Relaxed crystal structures

BiGaO2(CO3) (Cmcm), relaxed in r2SCAN+rVV10:
{"group": "Cmcm", "cell": {"a": 4.745, "b": 14.553, "c": 5.498}, "sites": [["Bi", "4c", 0, 0.1974, 0.25], ["Ga", "4c", 0, 0.4005, 0.25], ["C", "4c", 0, 0.9563, 0.25], ["O", "4c", 0, 0.8689, 0.25], ["O", "8f", 0, 0.3142, 0.0016], ["O", "8g", 0.2343, 1.0002, 0.25]]}

BiGaO2(CO3) (Pbcm), relaxed in r2SCAN+rVV10:
{"group": "Pbcm", "cell": {"a": 5.424, "b": 12.311, "c": 5.888}, "sites": [["Bi", "4d", 0.527, 0.1321, 0.25], ["Ga", "4a", 0, 0, 0], ["C", "4c", 0.0216, 0.25, 0], ["O", "4c", 0.2563, 0.25, 0], ["O", "4d", 0.7612, 0.9888, 0.25], ["O", "4d", 0.2299, 0.023, 0.25], ["O", "8e", 0.8972, 0.161, 0.9901]]}

BiGaO2(CO3) (P212121), relaxed in r2SCAN+rVV10:
{"group": "P2_12_12_1", "cell": {"a": 6.342, "b": 5.09, "c": 12.595}, "sites": [["Bi", "4a", 0.416, 0.8732, 0.1303], ["Ga", "4a", 0.8756, 0.8505, 0.2497], ["C", "4a", 0.9581, 0.0745, 0.0473], ["O", "4a", 0.0873, 0.2168, 0.1021], ["O", "4a", 0.3859, 0.1879, 0.2543], ["O", "4a", 0.1317, 0.6985, 0.2071], ["O", "4a", 0.8139, 0.9373, 0.0952], ["O", "4a", 0.9847, 0.0589, 0.9482]]}

BiGaO2(CO3) (P21/c), relaxed in r2SCAN+rVV10:
{"group": "P2_1/c", "cell": {"a": 6.35, "b": 5.003, "c": 13.733, "beta": 112.22}, "sites": [["Bi", "4e", 0.3215, 0.1587, 0.1294], ["Ga", "4e", 0.8812, 0.1142, 0.2536], ["C", "4e", 0.7601, 0.3616, 0.0503], ["O", "4e", 0.9544, 0.4797, 0.0981], ["O", "4e", 0.3858, 0.4522, 0.2495], ["O", "4e", 0.0946, 0.9672, 0.2066], ["O", "4e", 0.6831, 0.2011, 0.1038], ["O", "4e", 0.6536, 0.3871, 0.953]]}

BiGaO2(CO3) (Pnma), relaxed in r2SCAN+rVV10:
{"group": "Pnma", "cell": {"a": 13.893, "b": 5.8, "c": 5.159}, "sites": [["Bi", "4c", 0.1352, 0.25, 0.5501], ["Ga", "4a", 0, 0, 0], ["C", "4c", 0.8441, 0.25, 0.2762], ["O", "4c", -0.001, 0.25, 0.7439], ["O", "4c", 0.049, 0.25, 0.2127], ["O", "4c", 0.8045, 0.25, 0.4913], ["O", "8d", 0.8655, 0.0595, 0.153]]}

BiGaO2(CO3) (Pnma), relaxed in r2SCAN+rVV10:
{"group": "Pnma", "cell": {"a": 5.255, "b": 5.375, "c": 12.879}, "sites": [["Bi", "4c", 0.0813, 0.25, 0.1443], ["Ga", "4c", 0.3886, 0.25, 0.7989], ["C", "4c", 0.1501, 0.25, 0.5141], ["O", "4c", 0.1586, 0.25, 0.4153], ["O", "4c", 0.352, 0.25, 0.5694], ["O", "4c", 0.4239, 0.25, 0.9441], ["O", "8d", 0.1317, 0.0121, 0.7558]]}

BiGaO2(CO3) (C2/m), relaxed in r2SCAN+rVV10:
{"group": "C2/m", "cell": {"a": 13.097, "b": 5.354, "c": 5.201, "beta": 101.81}, "sites": [["Bi", "4i", 0.104, 0.5, 0.3073], ["Ga", "4i", 0.0519, 0, 0.781], ["C", "4i", 0.2399, 0, 0.14], ["O", "4i", 0.3386, 0, 0.1982], ["O", "4i", 0.1834, 0, 0.3132], ["O", "4i", 0.1975, 0, 0.8876], ["O", "4g", 0, 0.2418, 0], ["O", "4h", 0, 0.2369, 0.5]]}

BiGaO2(CO3) (P21/c), relaxed in r2SCAN+rVV10:
{"group": "P2_1/c", "cell": {"a": 5.22, "b": 5.321, "c": 13.129, "beta": 79.48}, "sites": [["Bi", "4e", 0.5365, 0.2609, 0.1442], ["Ga", "4e", 0.0193, 0.7537, 0.2005], ["C", "4e", 0.8493, 0.7453, 0.0121], ["O", "4e", 0.7535, 0.0048, 0.2536], ["O", "4e", 0.7544, 0.5021, 0.2537], ["O", "4e", 0.0558, 0.7545, 0.0557], ["O", "4e", 0.8906, 0.7459, 0.9137], ["O", "4e", 0.6202, 0.7355, 0.0661]]}

BiGaO2(CO3) (P-1), relaxed in r2SCAN+rVV10:
{"group": "P-1", "cell": {"a": 3.738, "b": 7.509, "c": 7.334, "alpha": 113.9, "beta": 86.17, "gamma": 90.44}, "sites": [["Bi", "2i", 0.7477, 0.4639, 0.2022], ["Ga", "2i", 0.7423, 0.9129, 0.0949], ["C", "2i", 0.8969, 0.2069, 0.4584], ["O", "2i", 0.2556, 0.8844, 0.0049], ["O", "2i", 0.7594, 0.6354, 0.0068], ["O", "2i", 0.7419, 0.0436, 0.3695], ["O", "2i", 0.8217, 0.2955, 0.6494], ["O", "2i", 0.1091, 0.2834, 0.3674]]}

BiGaO2(CO3) (P21/c), relaxed in r2SCAN+rVV10:
{"group": "P2_1/c", "cell": {"a": 5.212, "b": 12.897, "c": 5.34, "beta": 90.78}, "sites": [["Bi", "4e", 0.6034, 0.144, 0.7726], ["Ga", "4e", 0.1031, 0.2014, 0.2581], ["C", "4e", 0.8642, 0.0102, 0.2411], ["O", "4e", 0.0886, 0.056, 0.2577], ["O", "4e", 0.8657, 0.9118, 0.2423], ["O", "4e", 0.6569, 0.0625, 0.2229], ["O", "4e", 0.8636, 0.251, 0.0046], ["O", "4e", 0.3539, 0.2488, 0.0109]]}

BiGaO2(CO3) (Pnma), relaxed in r2SCAN:
{"group": "Pnma", "cell": {"a": 5.308, "b": 5.421, "c": 13.007}, "sites": [["Bi", "4c", 0.0609, 0.25, 0.1442], ["Ga", "4c", 0.3978, 0.25, 0.7967], ["C", "4c", 0.1517, 0.25, 0.5164], ["O", "4c", 0.1551, 0.25, 0.4181], ["O", "4c", 0.3548, 0.25, 0.5689], ["O", "4c", 0.4305, 0.25, 0.9406], ["O", "8d", 0.1396, 0.0137, 0.7571]]}

BiGaO2(CO3) (P21/c), relaxed in r2SCAN+rVV10:
{"group": "P2_1/c", "cell": {"a": 6.653, "b": 10.605, "c": 5.238, "beta": 99.26}, "sites": [["Bi", "4e", 0.215, 0.115, 0.0442], ["Ga", "4e", 0.09, 0.6316, 0.0075], ["C", "4e", 0.4679, 0.6258, 0.8534], ["O", "4e", 0.0056, 0.2476, 0.7691], ["O", "4e", 0.0136, 0.5025, 0.2416], ["O", "4e", 0.3401, 0.1513, 0.6024], ["O", "4e", 0.3746, 0.6289, 0.0549], ["O", "4e", 0.379, 0.5977, 0.63]]}
